Relaxed structures: Fm-3m KBr(100) on Fm-3m Na2Te(111)

8 cells of KBr(100) on 7 of Na2Te(111), with [01-1] along [1-21]; the film is strained by −3.4% and −4.4% in the plane and +0.5% along its normal. The learned potential PET-MAD placed the film on the substrate, for up to three pairs of terminations. DFT then relaxed up to 6 Å on each side of the interface, with the rest of the substrate held and the rest of the film rigid, and the same atoms of each slab alone.

The interface (48 Br, 48 K, 70 Na and 35 Te atoms), relaxed in r2SCAN+rVV10:
201
Lattice="0 8.8469 0 -17.8772 -4.4234 0 0 0 51.2" pbc="T T F"
Na -15.321 -2.946 6.75
Na -17.875 1.477 6.75
Na -12.767 1.477 6.75
Na -7.659 1.477 6.75
Na -2.552 1.477 6.75
Na -10.213 5.901 6.75
Na -5.106 5.901 6.75
Te -17.873 -1.472 7.62
Te -12.765 -1.472 7.62
Te -7.657 -1.472 7.62
Te -15.319 2.951 7.62
Te -10.211 2.951 7.62
Te -5.104 2.951 7.62
Te -2.55 7.375 7.62
Na -17.87 -4.418 8.72
Na -15.316 0.006 8.72
Na -10.208 0.006 8.72
Na -5.101 0.006 8.72
Na -12.762 4.429 8.72
Na -7.655 4.429 8.72
Na -2.547 4.429 8.72
Na -12.774 -1.478 10.782
Na -7.666 -1.478 10.782
Na -15.328 2.946 10.782
Na -10.22 2.946 10.782
Na -5.112 2.945 10.782
Na -0.004 2.946 10.782
Na -2.558 7.369 10.782
Te -15.323 0 11.831
Te -10.216 0 11.831
Te -5.108 0 11.831
Te 0 0 11.831
Te -12.769 4.423 11.831
Te -7.662 4.423 11.831
Te -2.554 4.423 11.831
Na -15.323 -2.949 12.873
Na -12.769 1.474 12.873
Na -7.662 1.474 12.873
Na -2.554 1.474 12.873
Na -10.216 5.898 12.873
Na -5.108 5.898 12.873
Na 0 5.898 12.873
Na -15.323 0 14.959
Na -10.216 0 14.959
Na -5.108 0 14.959
Na 0 0 14.959
Na -12.769 4.423 14.959
Na -7.662 4.423 14.959
Na -2.554 4.423 14.959
Te -15.323 -2.949 16.001
Te -12.769 1.474 16.001
Te -7.662 1.474 16.001
Te -2.554 1.474 16.001
Te -10.216 5.898 16.001
Te -5.108 5.898 16.001
Te 0 5.898 16.001
Na -12.769 -1.474 17.044
Na -7.662 -1.474 17.044
Na -15.323 2.949 17.044
Na -10.216 2.949 17.044
Na -5.108 2.949 17.044
Na 0 2.949 17.044
Na -2.554 7.372 17.044
Na -15.323 -2.949 19.129
Na -12.769 1.474 19.129
Na -7.662 1.474 19.129
Na -2.554 1.474 19.129
Na -10.216 5.898 19.129
Na -5.108 5.898 19.129
Na 0 5.898 19.129
Te -12.769 -1.474 20.172
Te -7.662 -1.474 20.172
Te -15.323 2.949 20.172
Te -10.216 2.949 20.172
Te -5.108 2.949 20.172
Te 0 2.949 20.172
Te -2.554 7.372 20.172
Na -15.334 0.001 21.221
Na -10.226 0 21.216
Na -5.115 -0.003 21.238
Na -17.869 4.421 21.229
Na -12.757 4.422 21.214
Na -7.652 4.424 21.216
Na -2.553 4.424 21.219
Na -12.783 -1.47 23.274
Na -7.681 -1.446 23.275
Na -5.115 2.937 23.299
Na -0.001 2.941 23.298
Na -15.304 2.961 23.272
Na -10.204 2.955 23.267
Na -2.553 7.392 23.276
Te -15.377 0.01 24.341
Te -10.305 0.01 24.33
Te -12.68 4.429 24.328
Te -7.605 4.441 24.335
Te -2.554 4.429 24.337
Te -5.159 0.001 24.369
Te -17.831 4.417 24.364
Na -15.177 -2.883 25.194
Na -12.898 1.528 25.208
Na -2.557 1.538 25.206
Na -7.828 1.555 25.226
Na -5.052 5.933 25.215
Na -0.049 5.924 25.22
Na -10.088 5.956 25.207
K -15.931 -0.385 27.948
K -11.449 -0.42 27.916
K -6.918 -0.447 27.918
K -16.021 3.979 27.92
K -11.496 3.997 27.908
K -7.006 4.034 27.936
Br -13.785 -2.628 27.977
K -2.532 -0.459 28.045
Br -13.677 1.802 28.025
Br -9.151 1.792 27.981
Br -0.345 1.84 28.039
K -2.531 4.056 27.981
Br -9.269 6.223 28.019
Br -4.709 1.832 28.052
Br -4.768 6.196 28.076
Br -0.298 6.198 28.087
Br -11.468 -0.411 31.228
Br -6.987 -0.417 31.233
Br -15.941 4.013 31.228
Br -11.458 4.013 31.222
K -13.706 -2.628 31.266
Br -15.922 -0.404 31.259
Br -2.523 -0.419 31.284
K -13.695 1.81 31.309
K -9.223 1.797 31.275
K -4.758 1.81 31.297
K -0.291 1.812 31.292
Br -7.003 4.014 31.255
Br -2.524 4.025 31.286
K -9.23 6.23 31.302
K -4.763 6.221 31.334
K -0.281 6.219 31.339
Br -13.697 -2.635 34.569
K -15.932 -0.424 34.569
K -11.463 -0.424 34.569
K -6.994 -0.424 34.569
K -2.524 -0.424 34.569
Br -13.697 1.788 34.569
Br -9.228 1.788 34.569
Br -4.759 1.788 34.569
Br -0.29 1.788 34.569
K -15.932 4 34.569
K -11.463 4 34.569
K -6.994 4 34.569
K -2.524 4 34.569
Br -9.228 6.211 34.569
Br -4.759 6.211 34.569
Br -0.29 6.212 34.569
K -13.697 -2.635 37.858
Br -15.932 -0.424 37.858
Br -11.463 -0.424 37.858
Br -6.994 -0.424 37.858
Br -2.524 -0.424 37.858
K -13.697 1.788 37.858
K -9.228 1.788 37.858
K -4.759 1.788 37.858
K -0.29 1.788 37.858
Br -15.932 4 37.858
Br -11.463 4 37.858
Br -6.994 4 37.858
Br -2.524 4 37.858
K -9.228 6.211 37.858
K -4.759 6.211 37.858
K -0.29 6.212 37.858
Br -13.691 -2.63 41.144
Br -13.691 1.794 41.144
Br -9.222 1.793 41.144
Br -4.752 1.793 41.144
Br -0.283 1.794 41.144
Br -9.222 6.217 41.144
Br -4.752 6.217 41.144
Br -0.283 6.217 41.144
K -15.924 -0.418 41.153
K -11.455 -0.418 41.153
K -6.986 -0.418 41.153
K -2.517 -0.418 41.153
K -15.924 4.005 41.153
K -11.455 4.005 41.153
K -6.986 4.005 41.153
K -2.517 4.005 41.153
K -13.697 -2.633 44.426
Br -15.932 -0.42 44.45
Br -11.463 -0.42 44.45
Br -6.994 -0.42 44.45
Br -2.524 -0.42 44.45
K -13.697 1.79 44.426
K -9.227 1.791 44.426
K -4.758 1.791 44.426
K -0.289 1.79 44.426
Br -15.932 4.003 44.45
Br -11.463 4.003 44.45
Br -6.994 4.003 44.45
Br -2.524 4.003 44.45
K -9.227 6.214 44.426
K -4.758 6.214 44.426
K -0.289 6.214 44.426

The strained slab of Fm-3m KBr(100) alone (48 Br and 48 K atoms), relaxed in r2SCAN+rVV10:
96
Lattice="0 8.8469 0 -17.8772 -4.4234 0 0 0 30.24" pbc="T T F"
Br -13.694 -2.631 6.894
K -15.94 -0.415 6.896
K -11.46 -0.417 6.911
K -6.995 -0.419 6.923
K -2.527 -0.417 6.9
Br -13.697 1.793 6.882
Br -9.229 1.792 6.891
Br -4.761 1.794 6.886
Br -0.287 1.791 6.889
K -15.93 4.003 6.922
K -11.461 4.001 6.907
K -6.996 4.004 6.895
K -2.522 4.002 6.93
Br -9.231 6.217 6.882
Br -4.761 6.215 6.887
Br -0.293 6.219 6.885
K -13.698 -2.636 10.186
Br -15.936 -0.424 10.188
Br -11.468 -0.424 10.195
Br -6.994 -0.423 10.193
Br -2.526 -0.424 10.187
K -13.691 1.793 10.182
K -9.227 1.786 10.18
K -4.761 1.786 10.179
K -0.287 1.788 10.181
Br -15.935 3.999 10.199
Br -11.458 4.004 10.189
Br -6.997 3.999 10.184
Br -2.528 3.998 10.195
K -9.227 6.22 10.184
K -4.762 6.213 10.183
K -0.292 6.208 10.181
Br -13.697 -2.635 13.477
K -15.932 -0.424 13.477
K -11.463 -0.424 13.477
K -6.994 -0.424 13.477
K -2.524 -0.424 13.477
Br -13.697 1.788 13.477
Br -9.228 1.788 13.477
Br -4.759 1.788 13.477
Br -0.29 1.788 13.477
K -15.932 4 13.477
K -11.463 4 13.477
K -6.994 4 13.477
K -2.524 4 13.477
Br -9.228 6.211 13.477
Br -4.759 6.211 13.477
Br -0.29 6.212 13.477
K -13.697 -2.635 16.766
Br -15.932 -0.424 16.766
Br -11.463 -0.424 16.766
Br -6.994 -0.424 16.766
Br -2.524 -0.424 16.766
K -13.697 1.788 16.766
K -9.228 1.788 16.766
K -4.759 1.788 16.766
K -0.29 1.788 16.766
Br -15.932 4 16.766
Br -11.463 4 16.766
Br -6.994 4 16.766
Br -2.524 4 16.766
K -9.228 6.211 16.766
K -4.759 6.211 16.766
K -0.29 6.212 16.766
Br -13.691 -2.63 20.052
K -15.924 -0.418 20.061
K -11.455 -0.418 20.061
K -6.986 -0.418 20.061
K -2.517 -0.418 20.061
Br -13.691 1.794 20.052
Br -9.222 1.793 20.052
Br -4.752 1.793 20.052
Br -0.283 1.794 20.052
K -15.924 4.005 20.061
K -11.455 4.005 20.061
K -6.986 4.005 20.061
K -2.517 4.005 20.061
Br -9.222 6.217 20.052
Br -4.752 6.217 20.052
Br -0.283 6.217 20.052
K -13.697 -2.633 23.334
K -13.697 1.79 23.334
K -9.227 1.791 23.334
K -4.758 1.791 23.334
K -0.289 1.79 23.334
K -9.227 6.214 23.334
K -4.758 6.214 23.334
K -0.289 6.214 23.334
Br -15.932 -0.42 23.358
Br -11.463 -0.42 23.358
Br -6.994 -0.42 23.358
Br -2.524 -0.42 23.358
Br -15.932 4.003 23.358
Br -11.463 4.003 23.358
Br -6.994 4.003 23.358
Br -2.524 4.003 23.358
